Relaxed structures from a DFT study of the aqueous cleavage of the Ti-O bond of TiF3-OTi(OH)3 (a cluster model of TiO2) by water; 3 further explicit waters, hydrolysis

They can include metastable forms and fragments. Learned potentials proposed many of the starting structures.

The reactants' complex (3 F, 11 H, 8 O and 2 Ti atoms, singlet), relaxed in B3LYP-D4 in a continuum of water:
24
pbc="F F F"
O -0.538 -2.499 0.528
Ti 0.827 -1.653 1.314
O 2.209 -2.771 1.689
O 0.178 -0.883 2.867
O 1.429 -0.326 0.215
Ti 1.089 1.038 -0.896
F 0.513 0.066 -2.382
F 2.783 1.278 -1.535
F 1.142 2.432 0.299
O -0.988 1.043 -0.423
O -1.694 -1.34 -1.61
O 0.471 2.727 -2.27
O -1.454 1.213 2.175
H -1.014 -2.165 -0.279
H 2.186 -3.74 1.62
H 0.769 -0.685 3.612
H -1.468 0.256 -0.765
H -1.21 1.121 0.553
H -2.432 -1.671 -2.144
H -0.98 -1.101 -2.233
H 0.844 3.601 -2.07
H 0.616 2.588 -3.22
H -0.911 0.462 2.52
H -2.366 1.01 2.434

The products' complex (3 F, 11 H, 8 O and 2 Ti atoms, singlet), relaxed in B3LYP-D4 in a continuum of water:
24
pbc="F F F"
O 0.268 -2.448 -0.105
Ti 1.496 -1.721 0.984
O 2.319 -0.391 -0.033
O 0.692 -0.936 2.406
O 2.696 -2.926 1.626
Ti -0.482 2.341 0.843
F 1.198 2.524 1.514
F -1.175 3.469 2.105
F -1.357 3.186 -0.503
O 0.555 1.471 -0.76
O -1.09 0.43 -2.658
O -1.243 0.809 1.344
O -1.965 -0.961 -0.483
H -0.61 -2.01 -0.262
H 3.158 0.006 0.252
H -0.015 -0.278 2.21
H 1.242 0.783 -0.524
H 0.009 1.107 -1.502
H -0.691 -0.09 -3.374
H -1.664 1.077 -3.099
H -1.593 0.136 0.68
H 2.921 -3.77 1.201
H -2.87 -1.307 -0.522
H -1.797 -0.503 -1.343

A reactant or product on its own (3 F, 1 H, 1 O and 1 Ti atoms, singlet), relaxed in B3LYP-D4 in a continuum of water:
6
pbc="F F F"
O 1.071 -0.82 -0.259
Ti -0.395 0.098 0.105
F -0.983 0.907 -1.367
F -0.032 1.346 1.315
F -1.61 -1.036 0.733
H 1.95 -0.496 -0.527
